Relaxed structures: ZnSe0.75Te0.25/Zn0.625Mg0.375Se on Zn0.625Mg0.375Se(001)

Each layer is strained to the substrate's lattice, and an alloy is one quasirandom cell.

Bulk ZnSe0.75Te0.25, strained in its (001) plane (12 Se, 4 Te and 16 Zn atoms), relaxed in r2SCAN+rVV10:
32
Lattice="8.1388 0 0 0 8.1388 0 0 0 11.5154" pbc="T T T"
Zn 0.1 4.058 0.644
Zn 0.015 0.009 0.722
Zn 4.052 0 0.74
Zn 3.968 4.071 0.662
Se 2.019 0.017 2.128
Se 6.118 0.019 2.126
Se 2.021 4.051 2.134
Te 6.116 4.055 2.131
Zn 2.029 2.028 3.547
Zn 1.949 6.108 3.468
Zn 6.199 6.198 3.593
Zn 6.109 1.948 3.664
Se 0.048 2.02 5.007
Se 4.023 2.019 5.001
Se 0.052 6.117 5.013
Te 4.027 6.119 5.011
Zn 0.104 0.004 6.419
Zn 0.092 4.064 6.405
Zn 3.963 0.094 6.503
Zn 3.976 3.977 6.48
Te 6.122 0.014 7.942
Se 2.017 4.056 7.947
Te 6.121 4.055 7.943
Se 2.013 0.014 7.95
Zn 2.033 6.115 9.342
Zn 2.026 2.025 9.354
Zn 6.116 2.034 9.549
Zn 6.101 6.104 9.525
Se 0.057 2.015 10.824
Se 4.017 2.017 10.825
Se 0.051 6.121 10.823
Se 4.015 6.123 10.825

Bulk Zn0.625Mg0.375Se, strained in its (001) plane (6 Mg, 16 Se and 10 Zn atoms), relaxed in r2SCAN+rVV10:
32
Lattice="8.1388 0 0 0 8.1388 0 0 0 11.5129" pbc="T T T"
Zn 4.043 0 0.746
Zn 0.022 0 0.762
Zn 0.027 4.069 0.773
Mg 4.053 4.069 0.756
Se 6.101 0 2.121
Se 2.035 0 2.157
Se 1.977 4.069 2.229
Se 6.171 4.069 2.196
Zn 2.012 2.01 3.559
Zn 6.129 2.009 3.551
Zn 2.012 6.129 3.559
Zn 6.129 6.13 3.551
Se 4.065 2.034 4.906
Se 4.065 6.106 4.906
Se 0.008 1.972 4.974
Se 0.008 6.167 4.974
Zn 0.029 0 6.43
Mg 4.047 0.001 6.435
Mg 0.02 4.069 6.447
Mg 4.04 4.07 6.441
Se 6.17 0 7.837
Se 6.099 4.069 7.915
Se 1.968 0 7.958
Se 2.028 4.069 8.033
Zn 2.005 2.01 9.407
Mg 6.131 2.008 9.384
Zn 2.005 6.129 9.407
Mg 6.13 6.13 9.384
Se 4.016 1.973 10.813
Se 4.016 6.166 10.813
Se 0.052 2.035 10.893
Se 0.052 6.103 10.893

A superlattice of the two layers (7 Mg, 42 Se, 6 Te and 41 Zn atoms), relaxed in r2SCAN:
96
Lattice="8.1388 0 0 0 8.1388 0 0 0 34.5468" pbc="T T T"
Zn 0.07 4.045 0.589
Zn 3.999 4.069 0.615
Zn 4.081 0.003 0.715
Zn 8.124 0.024 0.696
Se 2.02 0.022 2.077
Se 6.119 0.024 2.135
Se 2.02 4.047 2.064
Te 6.121 4.055 2.124
Zn 1.953 6.103 3.423
Zn 2.03 2.033 3.512
Zn 6.206 6.196 3.592
Zn 6.112 1.955 3.663
Se 0.058 2.021 4.997
Se 4.017 2.023 4.988
Se 0.067 6.117 4.999
Te 4.02 6.115 4.991
Zn 0.107 0.004 6.417
Zn 0.097 4.065 6.402
Zn 3.959 0.092 6.487
Zn 3.976 3.978 6.475
Te 6.117 0.014 7.942
Se 2.02 4.056 7.947
Te 6.121 4.053 7.943
Se 2.017 0.013 7.951
Zn 2.039 6.113 9.347
Zn 2.032 2.025 9.359
Zn 6.097 6.102 9.532
Zn 6.114 2.034 9.561
Se 0.064 2.019 10.833
Se 4.014 2.018 10.85
Se 0.055 6.115 10.829
Se 4.011 6.118 10.847
Zn 0.031 0.007 12.24
Zn 0.112 4.058 12.183
Zn 3.957 4.069 12.219
Zn 4.039 8.136 12.288
Se 6.13 0.015 13.633
Se 2.008 0.01 13.69
Se 2.015 4.05 13.714
Te 6.122 4.055 13.664
Zn 2.016 2.012 15.133
Zn 1.945 6.113 15.067
Zn 6.208 6.209 15.113
Zn 6.119 1.932 15.173
Se 4.06 1.96 16.532
Se 0.007 2.021 16.583
Se 0.015 6.121 16.594
Te 4.065 6.139 16.565
Zn 0.01 0.01 18.006
Zn 8.131 4.065 17.986
Zn 4.056 0.076 18.097
Mg 4.083 3.924 18.134
Se 6.128 0.024 19.446
Se 2.007 0.028 19.451
Se 1.939 4.06 19.492
Se 6.207 4.059 19.523
Zn 2.007 6.129 20.835
Zn 1.983 2.027 20.874
Zn 6.157 2.013 20.896
Zn 6.134 6.138 20.863
Se 4.057 2.043 22.209
Se 4.056 6.105 22.2
Se 0.015 1.984 22.333
Se 0.017 6.168 22.286
Mg 4.035 0.003 23.732
Mg 4.036 4.075 23.749
Mg 0.024 4.088 23.783
Zn 0.028 8.132 23.762
Se 6.092 4.074 25.233
Se 6.152 8.138 25.154
Se 1.974 8.138 25.281
Se 2.035 4.073 25.355
Zn 2.005 2.01 26.735
Mg 6.13 2.011 26.703
Zn 2.006 6.13 26.737
Mg 6.129 6.131 26.707
Se 4.021 1.975 28.138
Se 4.02 6.165 28.136
Se 0.048 2.037 28.224
Se 0.049 6.104 28.223
Zn 0.02 0 29.618
Zn 0.031 4.071 29.632
Mg 4.038 4.072 29.591
Zn 4.049 8.137 29.585
Se 6.148 4.078 31.036
Se 2.044 8.136 31.008
Se 6.096 8.134 30.983
Se 1.991 4.075 31.096
Zn 2.037 2.002 32.423
Zn 6.104 2.024 32.396
Zn 2.025 6.139 32.44
Zn 6.114 6.119 32.425
Se -0.001 2 33.785
Se 4.072 2.01 33.807
Se 0.001 6.137 33.83
Se 4.068 6.131 33.817
